Relaxed point defects in Na6Mg3Ge4Se12 (P2)

Each is one defect in a periodic cell, named by the atoms that it adds and removes. Nearby atoms may have rearranged, and its site needn't be the most stable one. Unless it was free, the lattice is the bulk crystal's, which may come from another functional.

Ge in place of one Se atom (Ge13Mg9Na18Se35, charge +1, atomic moments summing to 0.5 μB), relaxed in r2SCAN:
75
Lattice="0 -11.7699 0 -9.0288 0 7.5743 -11.3115 0 -7.6012" pbc="T T T"
Mg -11.278 -4.019 -7.57
Ge -11.326 -0.053 -6.428
Se -10.103 -2.053 -5.969
Se -10.115 -9.929 -5.768
Se -10.176 -5.814 -5.8
Na -9.072 -7.904 -3.885
Na -12.419 -5.822 -3.902
Na -9.098 -3.864 -3.883
Na -12.5 -9.786 -3.829
Na -5.712 -9.778 -3.824
Na -15.853 -7.85 -3.785
Na -9.193 -0.116 -3.767
Se -14.827 -9.995 -1.856
Se -8.049 -9.929 -1.874
Se -11.204 -7.916 -1.864
Se -4.417 -7.912 -1.864
Se -7.895 -5.774 -1.88
Se -4.561 -3.903 -1.851
Se -18.079 -11.616 -1.788
Se -17.985 -7.733 -1.827
Se -14.669 -5.778 -1.835
Se -11.252 -3.864 -1.843
Se -7.851 -2.054 -1.815
Se -4.46 -11.687 -1.723
Se -18.104 -3.872 -1.677
Se -11.314 -0.046 -1.67
Se -14.797 -2.121 -1.583
Ge -10.15 -5.902 -1.242
Ge -3.381 -5.883 -1.243
Ge -13.626 -0.107 -1.154
Ge -6.764 -0.018 -1.22
Ge -16.885 -5.799 -0.912
Mg -13.356 -4.031 -0.282
Mg -17.141 -1.77 -0.245
Mg -17.151 -9.608 -0.143
Mg -6.753 -3.978 -0.068
Mg -10.013 -2.014 -0.143
Mg -10.183 -9.848 -0.031
Mg -3.401 -9.812 0.007
Na -13.605 -7.911 -0.022
Na -6.798 -7.897 -0.031
Na -0.024 -7.845 0.012
Mg -3.384 -1.928 -0.026
Ge -10.194 -5.853 1.126
Ge -3.418 -5.848 1.13
Ge -6.801 -0.084 1.146
Ge -13.58 -0.062 1.213
Ge -16.749 -5.738 1.524
Se -5.622 -2.083 1.604
Se -9.128 -0.039 1.633
Se -2.317 -11.756 1.712
Se -15.978 -8.094 1.713
Se -12.48 -5.702 1.748
Se -8.995 -3.874 1.664
Se -2.236 -3.88 1.705
Se -5.611 -9.949 1.849
Se -9.2 -7.884 1.797
Se -2.428 -7.89 1.799
Se -5.686 -5.761 1.76
Se -12.603 -2.178 1.76
Se -12.339 -9.966 1.862
Se -15.858 -0.311 1.896
Ge -14.851 -2.418 3.247
Na -14.693 -6.028 3.74
Na -4.532 -0.2 3.748
Na -7.924 -9.703 3.784
Na -11.281 -7.908 3.789
Na -7.839 -5.733 3.813
Na -11.152 -3.805 3.776
Na -4.543 -3.834 3.796
Na -11.278 -0.167 3.807
Se -10.267 -9.909 5.727
Se -10.146 -5.789 5.703
Se -10.191 -2.068 5.911
Ge -9.073 -0.042 6.384

Ge in place of one Se atom (Ge13Mg9Na18Se35, charge -1, atomic moments summing to 0.4 μB), relaxed in r2SCAN:
75
Lattice="0 -11.7699 0 -9.0288 0 7.5743 -11.3115 0 -7.6012" pbc="T T T"
Ge -11.32 -11.576 -6.012
Se -10.154 -1.982 -5.959
Se -9.174 -9.29 -5.925
Se -10.277 -5.605 -5.771
Na -9.002 0.001 -3.977
Na -9.11 -3.662 -3.869
Na -12.414 -9.806 -3.849
Na -12.462 -5.801 -3.801
Na -5.689 -5.673 -3.768
Na -15.849 -3.806 -3.791
Na -9.06 -7.67 -3.647
Se -14.672 -9.944 -1.966
Se -17.958 -7.878 -1.983
Se -8.01 -9.917 -1.874
Se -4.457 -7.865 -1.851
Se -11.205 -11.764 -1.789
Se -4.513 -11.761 -1.751
Se -11.207 -7.89 -1.832
Se -14.703 -5.798 -1.794
Se -7.944 -5.71 -1.814
Se -18.121 -3.924 -1.763
Se -18.127 -0.093 -1.789
Se -11.395 -3.881 -1.75
Se -4.579 -3.874 -1.733
Se -14.738 -2.061 -1.711
Se -7.965 -2.059 -1.684
Ge -3.388 -5.86 -1.199
Ge -10.213 -5.837 -1.166
Ge -13.5 -0.102 -1.242
Ge -6.807 -0.055 -1.195
Ge -16.973 -5.9 -1.093
Mg -16.87 -10.008 -0.455
Mg -10.154 -9.864 -0.029
Mg -3.392 -9.887 0.008
Na -13.516 -7.917 -0.043
Na -6.799 -7.857 -0.012
Na -20.248 -7.802 -0.024
Mg -13.618 -3.971 -0.015
Mg -6.792 -3.934 0.005
Mg -20.32 -3.837 -0.016
Mg -17.002 -1.979 -0.02
Mg -10.161 -1.961 -0.033
Mg -3.393 -1.957 0.017
Ge -13.499 -0.092 1.127
Ge -10.209 -5.876 1.204
Ge -3.373 -5.867 1.172
Ge -6.803 -0.06 1.171
Ge -17.001 -5.925 1.319
Se -12.343 -2.093 1.615
Se -2.475 -0.062 1.64
Se -15.786 -0.005 1.609
Se -9.111 -11.763 1.685
Se -15.793 -3.867 1.687
Se -5.676 -2.08 1.662
Se -12.282 -9.962 1.814
Se -5.646 -9.905 1.844
Ge -16.026 -8.153 1.799
Se -9.171 -7.904 1.815
Se -2.362 -7.921 1.808
Se -12.479 -5.784 1.847
Se -5.649 -5.768 1.803
Se -9.002 -3.913 1.761
Se -2.239 -3.893 1.783
Na -4.505 -7.87 3.75
Na -4.504 -0.169 3.731
Na -14.591 -9.898 3.79
Na -7.966 -9.865 3.833
Na -11.28 -7.916 3.835
Na -7.874 -5.83 3.787
Na -11.271 -3.72 3.834
Na -11.213 -0.15 3.852
Se -10.163 -5.721 5.72
Se -10.257 -9.886 5.804
Se -10.199 -1.971 6.021
Ge -9.055 -11.735 6.726

Se in place of one Na atom (Ge12Mg9Na17Se37, charge +1), loosely relaxed in r2SCAN:
75
Lattice="0 -11.7699 0 -9.0288 0 7.5743 -11.3115 0 -7.6012" pbc="T T T"
Na -11.327 -7.959 -7.533
Ge -11.346 -0.237 -6.523
Se -10.16 -2.267 -6.077
Se -10.165 -10.162 -5.765
Se -9.965 -6.042 -5.337
Na -12.445 -9.875 -3.887
Se -9.11 -7.807 -3.868
Na -5.649 -9.802 -3.777
Na -15.83 -7.876 -3.788
Na -12.518 -5.592 -3.784
Na -8.89 -3.698 -3.762
Na -9.074 -0.15 -3.757
Na -5.705 -5.919 -3.718
Se -10.937 -7.647 -2.226
Se -14.78 -9.916 -1.878
Se -4.503 -11.702 -1.753
Se -8.029 -9.828 -1.8
Se -17.993 -7.92 -1.781
Se -4.401 -7.911 -1.825
Se -14.702 -5.766 -1.799
Se -18.142 -3.926 -1.77
Se -4.562 -3.893 -1.759
Se -11.322 -3.763 -1.754
Se -18.043 -0.031 -1.811
Se -11.252 -11.663 -1.703
Se -14.713 -2.056 -1.682
Se -7.761 -5.513 -1.649
Se -7.952 -1.978 -1.629
Ge -6.793 -11.751 -1.187
Ge -16.983 -5.889 -1.173
Ge -3.406 -5.872 -1.177
Ge -10.031 -5.658 -1.194
Ge -13.564 -0.037 -1.197
Mg -16.951 -1.962 -0.058
Mg -3.437 -1.941 -0.07
Mg -17.014 -9.937 -0.045
Mg -3.371 -9.845 -0.004
Na -13.601 -7.915 -0.033
Na -6.754 -7.792 0.019
Mg -13.524 -3.915 -0.01
Mg -10.169 -1.899 0.009
Mg -10.098 -9.959 0.112
Mg -6.796 -3.856 0.145
Ge -6.758 -11.766 1.18
Ge -16.813 -5.874 1.199
Ge -10.199 -5.854 1.163
Ge -3.39 -5.871 1.189
Ge -13.587 -0.044 1.162
Se -12.386 -2.02 1.646
Se -2.327 -0.071 1.641
Se -15.893 -11.762 1.704
Se -2.164 -3.896 1.676
Se -5.594 -2.008 1.653
Se -12.36 -9.894 1.794
Se -15.928 -7.976 1.819
Se -9.177 -7.895 1.773
Se -12.475 -5.798 1.756
Se -15.705 -3.892 1.774
Se -9.056 -3.878 1.824
Se -9.048 -0.004 1.781
Se -5.532 -9.884 1.855
Se -2.356 -7.888 1.853
Se -5.629 -5.729 1.906
Na -11.403 -3.827 3.736
Na -11.349 -0.109 3.738
Na -7.888 -9.765 3.78
Na -11.293 -7.935 3.78
Na -7.937 -5.811 3.785
Na -4.53 -3.741 3.792
Na -4.489 -0.144 3.767
Se -10.226 -9.926 5.715
Se -10.32 -2.017 5.717
Se -10.154 -5.82 5.769
Ge -9.047 -0.104 6.3
Mg -9.232 -3.796 7.278

Se in place of one Na atom (Ge12Mg9Na17Se37, charge +3), loosely relaxed in r2SCAN:
75
Lattice="0 -11.7699 0 -9.0288 0 7.5743 -11.3115 0 -7.6012" pbc="T T T"
Ge -11.341 -0.095 -6.389
Se -10.154 -2.118 -5.993
Se -10.078 -9.922 -5.755
Se -10.054 -6.143 -5.329
Na -12.562 -9.864 -3.865
Na -15.859 -7.885 -3.782
Se -9.041 -7.912 -3.797
Na -12.633 -5.719 -3.808
Na -15.864 -3.748 -3.777
Na -9.062 -3.688 -3.803
Na -9.036 -0.205 -3.809
Na -15.827 -0.102 -3.783
Se -8.05 -6.135 -2.256
Se -11.15 -7.9 -2.135
Se -8 -9.928 -1.851
Se -4.399 -7.863 -1.856
Se -11.364 -3.855 -1.871
Se -18.049 -11.765 -1.757
Se -11.255 -11.75 -1.755
Se -14.771 -9.905 -1.831
Se -4.455 -11.751 -1.749
Se -17.974 -7.929 -1.73
Se -14.726 -5.77 -1.724
Se -18.159 -3.927 -1.666
Se -4.612 -3.871 -1.714
Se -14.744 -2.056 -1.67
Se -7.934 -2.132 -1.618
Ge -10.263 -5.829 -1.302
Ge -3.392 -5.842 -1.187
Ge -13.559 -0.06 -1.199
Ge -6.739 -0.109 -1.228
Ge -16.995 -5.902 -1.104
Mg -16.952 -9.956 -0.062
Mg -10.16 -9.967 0.029
Mg -3.388 -9.798 -0.008
Na -13.567 -7.924 -0.009
Na -6.715 -7.867 0
Na -0.064 -7.857 -0.003
Mg -13.565 -3.9 -0.014
Mg -16.943 -1.92 -0.019
Mg -10.177 -1.932 -0.018
Mg -3.383 -1.9 -0.015
Mg -6.582 -3.745 0.217
Ge -10.137 -5.905 1.078
Ge -6.774 -11.749 1.156
Ge -3.385 -5.842 1.174
Ge -13.552 -0.059 1.16
Ge -16.875 -5.82 1.277
Se -8.964 -3.931 1.63
Se -12.376 -2.059 1.632
Se -15.854 -11.74 1.715
Se -2.315 -11.743 1.727
Se -9.149 -7.931 1.701
Se -12.404 -5.772 1.707
Se -2.161 -3.872 1.706
Se -5.522 -1.921 1.71
Se -9.06 -0.007 1.724
Se -12.337 -9.907 1.793
Se -5.549 -9.871 1.822
Se -2.385 -7.865 1.848
Se -5.652 -5.713 1.826
Se -15.774 -3.844 1.841
Se -15.961 -7.881 2.104
Na -11.269 -7.881 3.747
Na -11.271 -3.745 3.747
Na -11.282 -0.097 3.744
Na -14.552 -9.864 3.825
Na -7.899 -9.769 3.779
Na -7.907 -5.769 3.781
Na -14.511 -5.707 3.781
Se -10.252 -9.862 5.739
Se -10.156 -5.707 5.732
Se -10.255 -1.915 5.837
Ge -9.024 -11.738 6.402
Mg -9.222 -3.738 7.346

Se in place of one Na atom (Ge12Mg9Na17Se37, charge -1), relaxed in r2SCAN:
75
Lattice="0 -11.7699 0 -9.0288 0 7.5743 -11.3115 0 -7.6012" pbc="T T T"
Ge -11.324 -0.06 -6.499
Se -10.174 -2.075 -5.981
Se -10.003 -9.987 -5.94
Se -10.213 -5.702 -5.838
Na -9.506 -7.971 -3.953
Na -5.737 -9.795 -3.825
Se -12.456 -8.021 -3.843
Na -5.722 -5.907 -3.82
Na -12.433 -5.237 -3.817
Na -8.988 -3.756 -3.813
Na -15.65 -0.098 -3.848
Na -9.215 -0.101 -3.793
Na -15.398 -7.964 -3.703
Se -8.039 -9.92 -1.852
Se -17.85 -7.892 -1.934
Se -4.441 -7.927 -1.896
Se -7.928 -5.778 -1.83
Se -14.655 -5.699 -1.799
Se -18.131 -3.894 -1.802
Se -4.623 -3.912 -1.84
Se -18.026 -0.062 -1.841
Se -4.529 -0.015 -1.813
Se -14.873 -9.981 -1.704
Se -14.694 -2.071 -1.661
Se -11.309 -3.874 -1.644
Se -7.991 -2.059 -1.638
Se -11.239 -0.015 -1.616
Se -11.214 -7.952 -1.521
Ge -3.422 -5.877 -1.284
Ge -16.917 -5.846 -1.211
Ge -6.824 -0.051 -1.204
Ge -10.157 -5.875 -1.106
Ge -13.55 -0.053 -1.143
Mg -3.398 -9.95 -0.137
Mg -3.39 -1.941 -0.103
Mg -16.952 -9.988 -0.034
Na -6.78 -7.89 -0.014
Mg -13.558 -3.955 0.036
Mg -6.787 -3.968 -0.014
Mg -16.947 -1.97 -0.031
Mg -10.165 -9.925 0.095
Na -13.668 -7.892 0.068
Mg -10.176 -1.932 0.064
Ge -3.404 -5.871 1.075
Ge -16.979 -5.851 1.155
Ge -13.576 -0.1 1.219
Ge -6.739 -0.053 1.164
Ge -10.14 -5.871 1.253
Se -2.34 -7.955 1.472
Se -2.252 -3.874 1.612
Se -5.575 -2.062 1.606
Se -2.323 -0.025 1.576
Se -15.766 -3.898 1.744
Se -12.383 -2.089 1.706
Se -5.516 -9.926 1.81
Se -5.628 -5.781 1.809
Se -8.942 -3.904 1.814
Se -15.874 -0.057 1.771
Se -9.033 0 1.772
Se -12.368 -9.96 1.895
Se -16.053 -7.898 1.875
Se -9.121 -7.919 1.868
Se -12.421 -5.786 1.869
Na -7.825 -9.79 3.789
Na -11.296 -7.952 3.773
Na -7.843 -5.895 3.795
Na -11.303 -3.809 3.769
Na -4.574 -3.754 3.783
Na -11.29 -0.191 3.766
Se -10.221 -9.968 5.647
Se -10.171 -5.787 5.673
Se -10.209 -2.097 5.829
Ge -9.012 -0.11 6.315
Na -8.915 -7.898 7.46
Mg -9.032 -3.956 7.501

Se in place of one Na atom (Ge12Mg9Na17Se37, charge -3), relaxed in r2SCAN:
75
Lattice="0 -11.7699 0 -9.0288 0 7.5743 -11.3115 0 -7.6012" pbc="T T T"
Mg -11.327 -3.816 -7.567
Se -9.671 -9.776 -6.264
Ge -11.478 -11.528 -6.165
Se -10.217 -1.898 -5.946
Se -10.211 -5.662 -5.775
Se -12.148 -10.552 -4.161
Na -9.421 -8.111 -4.053
Na -15.001 -11.523 -4.026
Na -9.453 -11.642 -3.786
Na -5.782 -9.749 -3.833
Na -15.703 -7.911 -3.79
Na -12.457 -5.908 -3.802
Na -5.73 -5.774 -3.789
Na -9.145 -3.622 -3.842
Se -17.914 -7.817 -1.976
Se -4.656 -0.002 -2.004
Se -18.059 -0.108 -1.876
Se -8.073 -9.862 -1.834
Se -11.213 -7.868 -1.805
Se -4.454 -7.909 -1.842
Se -14.666 -5.671 -1.813
Se -7.935 -5.7 -1.801
Se -4.628 -3.96 -1.833
Se -18.133 -3.864 -1.767
Se -14.67 -9.822 -1.682
Se -11.378 -3.894 -1.685
Se -14.698 -1.955 -1.644
Se -8.051 -2.045 -1.642
Se -11.124 -0.113 -1.332
Ge -3.396 -5.899 -1.173
Ge -16.937 -5.823 -1.19
Ge -6.874 -0.034 -1.231
Ge -10.192 -5.873 -1.148
Ge -13.465 -0.007 -1.08
Mg -16.865 -10.057 -0.322
Mg -3.436 -2.123 -0.319
Mg -3.434 -9.963 -0.22
Na -6.803 -7.843 0.005
Mg -13.585 -3.877 0.02
Mg -6.84 -3.924 -0.023
Mg -17.022 -1.855 0.011
Mg -10.179 -9.836 0.077
Na -13.544 -7.805 0.084
Mg -10.183 -1.998 0.204
Se -2.636 -0.25 1.074
Ge -3.357 -5.929 1.196
Ge -16.961 -5.799 1.195
Ge -10.183 -5.841 1.217
Ge -6.73 -0.063 1.152
Ge -13.587 -0.075 1.281
Se -5.675 -2.121 1.572
Se -2.238 -3.9 1.691
Se -15.805 -3.787 1.708
Se -15.879 -11.737 1.77
Se -9.016 -11.728 1.78
Se -5.565 -9.897 1.807
Se -5.639 -5.736 1.813
Se -8.966 -3.896 1.823
Se -12.432 -2.095 1.799
Se -12.349 -9.927 1.925
Se -9.158 -7.876 1.864
Se -2.32 -7.917 1.884
Se -12.437 -5.743 1.892
Se -15.853 -7.695 1.963
Na -7.86 -9.858 3.813
Na -11.309 -7.907 3.821
Na -7.843 -5.828 3.791
Na -11.268 -3.791 3.834
Na -4.498 -3.625 3.773
Na -11.217 -0.16 3.805
Se -10.227 -9.91 5.654
Se -10.165 -5.768 5.724
Se -10.105 -2.059 5.824
Ge -9.019 -0.009 6.562
Na -9.008 -7.866 7.542

Se in place of one Na atom (Ge12Mg9Na17Se37, charge +2, atomic moments summing to 0.7 μB), loosely relaxed in r2SCAN:
75
Lattice="0 -11.7699 0 -9.0288 0 7.5743 -11.3115 0 -7.6012" pbc="T T T"
Ge -11.359 -0.182 -6.44
Se -10.158 -2.196 -6.037
Se -10.133 -10.042 -5.792
Se -9.965 -6.121 -5.24
Na -12.493 -9.859 -3.867
Se -9.052 -7.929 -3.843
Na -12.575 -5.672 -3.776
Na -8.986 -3.668 -3.758
Na -9.049 -0.162 -3.789
Na -5.617 -5.802 -3.737
Se -10.973 -7.761 -2.169
Se -14.772 -9.914 -1.871
Se -8.006 -9.855 -1.828
Se -17.993 -7.933 -1.755
Se -4.406 -7.886 -1.824
Se -14.726 -5.773 -1.755
Se -7.827 -5.594 -1.783
Se -11.362 -3.805 -1.794
Se -18.046 -0.017 -1.781
Se -11.252 -11.697 -1.739
Se -4.476 -11.723 -1.748
Se -18.159 -3.935 -1.72
Se -4.554 -3.871 -1.744
Se -14.729 -2.059 -1.685
Se -7.946 -2.016 -1.645
Ge -3.393 -5.856 -1.179
Ge -10.098 -5.705 -1.229
Ge -13.559 -0.052 -1.21
Ge -6.765 -0.024 -1.21
Ge -17.001 -5.903 -1.135
Mg -16.948 -9.943 -0.08
Mg -3.398 -9.819 -0.006
Na -13.573 -7.919 -0.037
Na -0.056 -7.902 0.025
Na -6.757 -7.797 0.014
Mg -13.547 -3.916 -0.011
Mg -16.944 -1.954 -0.045
Mg -10.169 -1.92 -0.006
Mg -3.434 -1.933 -0.028
Mg -10.12 -9.947 0.06
Mg -6.748 -3.896 0.074
Ge -10.197 -5.875 1.135
Ge -16.838 -5.866 1.245
Ge -3.378 -5.858 1.185
Ge -13.568 -0.051 1.151
Ge -6.767 -0.006 1.163
Se -12.385 -2.038 1.638
Se -5.605 -2.018 1.643
Se -15.876 -11.752 1.692
Se -9.181 -7.91 1.748
Se -9.02 -3.904 1.738
Se -2.144 -3.892 1.694
Se -9.059 -0.002 1.739
Se -2.333 -0.023 1.684
Se -12.346 -9.901 1.783
Se -5.543 -9.893 1.839
Se -12.466 -5.786 1.752
Se -15.749 -3.872 1.8
Se -15.938 -7.954 1.939
Se -2.366 -7.883 1.852
Se -5.626 -5.723 1.872
Na -11.322 -3.793 3.74
Na -11.317 -0.108 3.732
Na -14.599 -9.829 3.809
Na -7.9 -9.771 3.761
Na -11.309 -7.902 3.759
Na -4.539 -7.885 3.807
Na -7.918 -5.819 3.759
Na -4.545 -3.748 3.797
Na -4.507 -0.151 3.769
Se -10.239 -9.893 5.727
Se -10.151 -5.768 5.744
Se -10.294 -1.958 5.794
Ge -9.034 -0.029 6.349
Mg -9.232 -3.773 7.307

Se in place of one Na atom (Ge12Mg9Na17Se37, charge -2, atomic moments summing to 0.7 μB), loosely relaxed in r2SCAN:
75
Lattice="0 -11.7699 0 -9.0288 0 7.5743 -11.3115 0 -7.6012" pbc="T T T"
Ge -11.377 -11.707 -6.221
Se -10.078 -2.025 -6.064
Se -9.906 -9.796 -6.028
Se -10.193 -5.713 -5.815
Se -12.247 -11.643 -3.998
Na -15.395 -0.002 -3.971
Na -9.194 -7.978 -3.923
Na -9.099 -3.672 -3.87
Na -5.756 -9.744 -3.816
Na -15.679 -7.983 -3.788
Na -12.425 -5.906 -3.835
Na -5.709 -5.787 -3.825
Na -15.797 -3.678 -3.824
Na -9.298 -0.004 -3.758
Se -4.603 -11.703 -1.905
Se -17.924 -7.841 -1.944
Se -4.448 -7.821 -1.888
Se -14.654 -5.702 -1.855
Se -8.059 -9.853 -1.829
Se -11.203 -7.864 -1.832
Se -7.931 -5.697 -1.845
Se -18.115 -3.871 -1.83
Se -4.606 -3.866 -1.824
Se -18.046 -0.01 -1.803
Se -14.799 -9.874 -1.71
Se -11.366 -3.861 -1.719
Se -8.02 -2.012 -1.653
Se -14.701 -1.992 -1.615
Se -11.172 -11.738 -1.275
Ge -10.191 -5.851 -1.185
Ge -16.926 -5.829 -1.236
Ge -3.385 -5.812 -1.21
Ge -6.847 -0.003 -1.209
Ge -13.55 -11.757 -1.065
Mg -3.415 -9.712 -0.214
Mg -3.425 -1.987 -0.194
Mg -16.935 -9.938 -0.087
Na -13.541 -7.85 0.009
Na -6.799 -7.801 -0.025
Mg -13.563 -3.904 0.012
Mg -6.803 -3.897 -0.032
Mg -16.963 -1.872 -0.049
Mg -10.177 -9.743 0.135
Mg -10.177 -1.979 0.148
Se -2.63 -11.717 1.133
Ge -16.949 -5.825 1.141
Ge -3.368 -5.852 1.156
Ge -10.179 -5.824 1.182
Ge -6.76 -0.013 1.17
Ge -13.607 -0.048 1.297
Se -5.64 -2.049 1.601
Se -15.762 -3.856 1.715
Se -2.203 -3.865 1.706
Se -15.903 -11.749 1.807
Se -9.048 -11.724 1.78
Se -5.633 -9.839 1.827
Se -2.359 -7.877 1.774
Se -15.89 -7.802 1.842
Se -9.138 -7.846 1.846
Se -5.637 -5.706 1.789
Se -8.97 -3.873 1.784
Se -12.429 -2.062 1.77
Se -12.432 -5.742 1.853
Se -12.382 -9.898 1.954
Na -7.871 -9.835 3.822
Na -11.273 -7.9 3.801
Na -7.843 -5.83 3.774
Na -11.269 -3.763 3.8
Na -11.259 -0.139 3.823
Se -10.201 -9.899 5.66
Se -10.155 -5.74 5.696
Se -10.162 -2.033 5.861
Ge -9.019 -0.022 6.519
Na -9.005 -7.855 7.512
Mg -9.007 -3.856 7.55

Se in place of one Na atom (Ge12Mg9Na17Se37, charge -4, atomic moments summing to 0.7 μB), loosely relaxed in r2SCAN:
75
Lattice="0 -11.7699 0 -9.0288 0 7.5743 -11.3115 0 -7.6012" pbc="T T T"
Mg -11.315 -3.81 -7.577
Ge -11.538 -11.584 -6.102
Se -9.843 -9.729 -6.127
Se -10.211 -1.898 -5.925
Se -10.211 -5.645 -5.764
Se -12.297 -10.698 -3.951
Na -9.255 -8.016 -3.954
Na -15.301 -11.555 -3.934
Na -9.421 -11.615 -3.752
Na -12.458 -5.953 -3.785
Na -5.726 -5.805 -3.801
Na -15.785 -3.625 -3.78
Na -9.155 -3.604 -3.814
Na -15.745 -7.906 -3.72
Se -4.455 -7.914 -1.869
Se -4.593 -0.011 -1.936
Se -7.941 -9.847 -1.849
Se -11.192 -7.911 -1.836
Se -14.693 -5.668 -1.812
Se -7.939 -5.724 -1.806
Se -4.627 -3.971 -1.819
Se -18.089 -0.051 -1.811
Se -14.915 -9.671 -1.663
Se -11.371 -3.912 -1.711
Se -18.142 -3.826 -1.741
Se -14.729 -1.962 -1.685
Ge -13.279 -11.638 -1.632
Se -7.906 -2.114 -1.634
Ge -10.207 -5.898 -1.168
Ge -3.391 -5.912 -1.203
Ge -16.968 -5.81 -1.193
Se -10.822 -0.189 -1.237
Ge -6.833 -0.054 -1.212
Mg -3.439 -2.089 -0.315
Mg -3.428 -9.933 -0.167
Mg -16.909 -10.059 -0.134
Na -13.571 -7.835 0.044
Na -6.78 -7.837 -0.009
Mg -6.786 -3.942 0.002
Mg -13.605 -3.799 -0.032
Mg -16.951 -1.825 -0.025
Mg -10.146 -9.879 0.14
Mg -10.145 -2.06 0.275
Ge -13.53 -0.016 0.861
Ge -10.182 -5.883 1.202
Ge -3.358 -5.928 1.17
Ge -16.963 -5.8 1.191
Se -2.663 -0.248 1.18
Ge -6.728 -0.054 1.174
Se -5.639 -2.103 1.604
Se -2.222 -3.918 1.69
Se -15.807 -3.802 1.728
Se -12.446 -2.056 1.706
Se -15.816 0 1.676
Se -12.334 -9.909 1.847
Se -5.572 -9.866 1.796
Se -5.632 -5.743 1.814
Se -8.948 -3.937 1.814
Se -8.958 -11.749 1.908
Se -9.106 -7.886 1.86
Se -2.363 -7.931 1.872
Se -12.431 -5.765 1.875
Se -15.881 -7.723 1.956
Na -14.72 -9.87 3.651
Na -11.307 -0.141 3.746
Na -11.314 -7.951 3.763
Na -7.862 -5.799 3.801
Na -11.316 -3.759 3.777
Na -7.842 -9.846 3.865
Se -6.747 -7.734 5.637
Se -10.261 -9.912 5.673
Se -10.173 -5.756 5.7
Se -10.145 -2.057 5.829
Ge -9.053 -0.013 6.599
Na -9.052 -7.832 7.539

Se in place of one Mg atom (Ge12Mg8Na18Se37, charge +2), relaxed in r2SCAN:
75
Lattice="0 -11.7699 0 -9.0288 0 7.5743 -11.3115 0 -7.6012" pbc="T T T"
Se -11.309 -3.933 -7.597
Ge -11.348 -0.047 -6.422
Se -10.138 -2.091 -5.995
Se -10.237 -5.752 -5.85
Se -10.063 -9.99 -5.716
Na -12.424 -9.805 -3.769
Na -12.433 -5.853 -3.761
Na -5.657 -5.789 -3.8
Na -9.039 -3.775 -3.766
Na -8.996 -7.971 -3.697
Na -9.011 -0.11 -3.707
Se -14.793 -9.92 -1.864
Se -18.002 -7.903 -1.86
Se -14.749 -5.699 -1.894
Se -18.021 -11.753 -1.757
Se -7.955 -9.906 -1.825
Se -11.195 -7.882 -1.841
Se -4.334 -7.875 -1.844
Se -7.901 -5.76 -1.842
Se -11.36 -3.888 -1.779
Se -4.553 -3.866 -1.764
Se -11.259 -11.743 -1.733
Se -4.457 -11.738 -1.733
Se -18.201 -3.864 -1.731
Se -14.717 -2.064 -1.691
Se -7.944 -2.048 -1.671
Ge -16.984 -5.891 -1.218
Ge -10.169 -5.852 -1.196
Ge -3.399 -5.825 -1.169
Ge -6.765 -0.057 -1.182
Ge -13.562 -0.045 -1.206
Mg -16.928 -9.848 -0.037
Mg -10.17 -9.835 -0.014
Mg -3.413 -9.846 0.006
Na 0 -7.979 0.001
Na -13.58 -7.848 -0.031
Na -6.761 -7.85 0.006
Mg -13.534 -3.94 -0.011
Mg -6.806 -3.938 -0.018
Mg -16.868 -1.9 -0.028
Mg -10.169 -1.937 -0.014
Mg -3.473 -1.898 -0.002
Ge -16.942 -5.825 1.142
Ge -10.171 -5.852 1.17
Ge -3.359 -5.889 1.192
Ge -13.574 -0.058 1.154
Ge -6.776 -0.043 1.179
Se -12.395 -2.05 1.642
Se -2.316 -11.751 1.726
Se -15.882 -11.739 1.704
Se -9.08 -11.741 1.704
Se -15.785 -3.866 1.735
Se -2.136 -3.863 1.702
Se -5.625 -2.062 1.663
Se -12.382 -9.907 1.794
Se -5.544 -9.918 1.837
Se -16.008 -7.874 1.818
Se -9.146 -7.88 1.816
Se -2.342 -7.903 1.833
Se -12.439 -5.76 1.818
Se -8.98 -3.887 1.75
Se -5.594 -5.698 1.867
Na -7.915 -9.805 3.742
Na -11.343 -7.971 3.672
Na -7.91 -5.849 3.735
Na -11.3 -3.774 3.739
Na -11.327 -0.11 3.679
Na -14.681 -9.784 3.77
Na -4.516 -7.919 3.788
Na -4.526 -3.712 3.79
Na -4.51 -0.139 3.785
Se -10.271 -9.991 5.686
Se -10.104 -5.751 5.827
Se -10.202 -2.092 5.971
Ge -8.989 -0.048 6.393
